Relaxed structures from a DFT study of B on Si's site next to Sn on Si's site in Si (Fd-3m)

They can include metastable forms, forms that only their symmetry keeps from distorting, and reference structures, such as a clean host or a free molecule. Many lattices were held, and may come from another functional. Learned potentials proposed many of the starting structures, and made any amorphous part.

A supercell with the defect (1 B, 214 Si and 1 Sn atoms, charge -1), relaxed in r2SCAN:
216
Lattice="16.3327 0 0 0 0 16.3327 0 -16.3327 0" pbc="T T T"
Si 0.678 -15.655 0.675
Si 6.117 -15.653 0.672
Si 11.572 -15.65 0.68
Si 3.398 -12.934 0.675
Si 8.847 -12.932 0.68
Si 14.293 -12.92 0.69
Si 0.679 -10.216 0.672
Si 6.124 -10.209 0.68
Si 11.57 -10.208 0.682
Si 3.401 -7.486 0.68
Si 8.848 -7.485 0.679
Si 14.294 -7.493 0.687
Si 0.682 -4.761 0.68
Si 6.125 -4.763 0.682
Si 11.572 -4.76 0.679
Si 3.413 -2.04 0.69
Si 8.84 -2.039 0.687
Si 14.294 -2.038 0.679
Si 4.762 -14.292 2.038
Si 10.21 -14.291 2.043
Si 15.654 -14.292 2.042
Si 2.041 -11.571 2.038
Si 7.486 -11.569 2.041
Si 12.932 -11.565 2.048
Si 15.655 -8.853 2.047
Si 4.763 -8.846 2.041
Si 10.209 -8.846 2.041
Si 2.041 -6.122 2.043
Si 7.487 -6.124 2.041
Si 12.933 -6.124 2.043
Si 4.768 -3.401 2.048
Si 10.209 -3.4 2.043
Si 15.654 -3.4 2.043
Si 2.041 -0.679 2.042
Si 7.48 -0.678 2.047
Si 12.933 -0.678 2.043
Si 3.401 -15.651 3.404
Si 8.855 -15.654 3.411
Si 14.295 -15.653 3.408
Si 0.682 -12.932 3.404
Si 6.125 -12.932 3.402
Si 11.572 -12.934 3.407
Si 3.401 -10.207 3.402
Si 8.848 -10.209 3.403
Si 14.295 -10.215 3.41
Si 0.679 -7.478 3.411
Si 6.124 -7.485 3.403
Si 11.57 -7.487 3.403
Si 3.399 -4.761 3.407
Si 8.846 -4.763 3.403
Si 14.292 -4.761 3.406
Si 0.679 -2.038 3.408
Si 6.118 -2.038 3.41
Si 11.572 -2.04 3.406
Si 2.041 -14.291 4.765
Si 7.489 -14.292 4.765
Si 12.934 -14.293 4.771
Si 4.764 -11.568 4.763
Si 10.21 -11.57 4.765
Si 15.653 -11.578 4.773
Si 12.932 -8.853 4.76
Si 2.041 -8.844 4.765
Si 7.486 -8.846 4.764
Si 4.762 -6.123 4.765
Si 10.208 -6.125 4.762
Si 15.656 -6.107 4.78
Si 2.04 -3.398 4.771
Si 7.479 -3.401 4.76
Si 12.935 -3.398 4.768
Si 4.755 -0.68 4.773
Si 10.226 -0.677 4.78
Si 15.655 -0.678 4.775
Si 6.124 -15.651 6.126
Si 0.686 -15.647 6.134
Si 3.403 -12.93 6.124
Si 8.852 -12.934 6.129
Si 14.299 -12.945 6.14
Si 0.682 -10.209 6.126
Si 6.125 -10.207 6.126
Si 11.572 -10.213 6.128
Si 3.398 -7.48 6.129
Si 8.847 -7.486 6.126
Si 14.293 -7.495 6.115
Si 6.12 -4.761 6.128
Si 11.569 -4.764 6.122
Si 3.388 -2.034 6.14
Si 8.837 -2.04 6.115
Si 14.291 -2.041 6.138
Si 11.604 -15.661 6.159
Si 0.672 -4.729 6.159
Si 4.763 -14.291 7.486
Si 10.22 -14.295 7.49
Si 15.643 -14.316 7.51
Si 2.041 -11.57 7.486
Si 7.489 -11.571 7.486
Si 12.934 -11.577 7.488
Si 4.762 -8.844 7.487
Si 10.21 -8.848 7.486
Si 15.654 -8.847 7.487
Si 2.038 -6.113 7.49
Si 7.485 -6.122 7.486
Si 12.935 -6.139 7.467
Si 4.756 -3.399 7.488
Si 10.194 -3.398 7.468
Si 15.667 -3.34 7.54
Si 2.017 -0.69 7.51
Si 7.486 -0.679 7.487
Si 12.992 -0.666 7.54
Si 8.853 -15.655 8.85
Si 3.393 -15.647 8.841
Si 0.686 -12.94 8.842
Si 6.124 -12.932 8.845
Si 3.401 -10.209 8.845
Si 8.855 -10.216 8.848
Si 14.295 -10.213 8.848
Si 0.677 -7.48 8.85
Si 6.117 -7.478 8.848
Si 11.572 -7.486 8.845
Si 8.847 -4.761 8.845
Si 14.288 -4.776 8.816
Si 6.119 -2.038 8.848
Si 11.557 -2.044 8.816
Si 11.604 -12.964 8.856
Si 3.369 -4.729 8.856
Si 14.467 -15.77 8.965
Si 0.563 -1.866 8.965
Si 12.879 -3.453 10.132
B 15.772 -0.56 10.088
Si 2.017 -14.316 10.217
Si 7.486 -14.292 10.206
Si 12.992 -14.346 10.193
Si 4.755 -11.578 10.207
Si 10.226 -11.586 10.204
Si 15.655 -11.58 10.205
Si 7.48 -8.853 10.205
Si 2.041 -8.847 10.206
Si 12.933 -8.848 10.206
Si 4.747 -6.107 10.204
Si 10.202 -6.131 10.208
Si 15.651 -6.113 10.209
Si 7.485 -3.4 10.206
Si 1.987 -3.341 10.193
Si 4.753 -0.678 10.205
Si 10.22 -0.682 10.209
Si 0.563 -15.77 11.393
Sn 14.447 -1.885 11.412
Si 6.119 -15.653 11.565
Si 11.557 -15.621 11.572
Si 3.388 -12.945 11.561
Si 8.837 -12.92 11.567
Si 14.291 -12.943 11.569
Si 0.679 -10.213 11.565
Si 6.118 -10.215 11.565
Si 11.572 -10.211 11.568
Si 3.413 -7.495 11.567
Si 8.84 -7.493 11.566
Si 14.294 -7.485 11.566
Si 0.711 -4.776 11.572
Si 6.121 -4.761 11.568
Si 11.564 -4.769 11.563
Si 3.39 -2.042 11.569
Si 8.848 -2.038 11.566
Si 4.756 -14.293 12.926
Si 10.194 -14.273 12.925
Si 15.667 -14.346 12.868
Si 2.04 -11.577 12.926
Si 7.479 -11.565 12.928
Si 12.934 -11.573 12.926
Si 4.768 -8.853 12.928
Si 10.209 -8.848 12.927
Si 15.654 -8.848 12.927
Si 2.06 -6.139 12.925
Si 7.485 -6.124 12.927
Si 12.934 -6.121 12.926
Si 4.76 -3.398 12.926
Si 10.211 -3.398 12.926
Si 1.987 -0.666 12.868
Si 7.485 -0.678 12.927
Si 15.728 -3.453 12.98
Si 12.879 -0.605 12.981
Si 3.369 -15.661 14.257
Si 8.847 -15.65 14.289
Si 14.289 -15.621 14.303
Si 0.672 -12.964 14.257
Si 6.12 -12.934 14.288
Si 11.569 -12.927 14.291
Si 3.399 -10.213 14.288
Si 8.846 -10.208 14.29
Si 14.292 -10.211 14.288
Si 0.682 -7.486 14.289
Si 6.125 -7.487 14.29
Si 11.572 -7.485 14.288
Si 3.406 -4.764 14.291
Si 8.848 -4.761 14.288
Si 14.297 -4.768 14.296
Si 0.711 -2.044 14.303
Si 6.121 -2.04 14.288
Si 11.564 -2.036 14.296
Si 2.038 -14.295 15.641
Si 7.485 -14.291 15.65
Si 15.656 -11.586 15.634
Si 2.041 -8.848 15.65
Si 10.21 -6.122 15.65
Si 12.934 -3.398 15.649
Si 4.747 -0.677 15.634
Si 15.651 -0.682 15.64
Si 12.935 -14.273 15.666
Si 4.762 -11.57 15.65
Si 10.208 -11.568 15.652
Si 7.487 -8.846 15.651
Si 12.933 -8.848 15.651
Si 4.765 -6.125 15.652
Si 15.652 -6.131 15.658
Si 2.06 -3.398 15.666
Si 7.485 -3.399 15.651
Si 10.202 -0.681 15.658
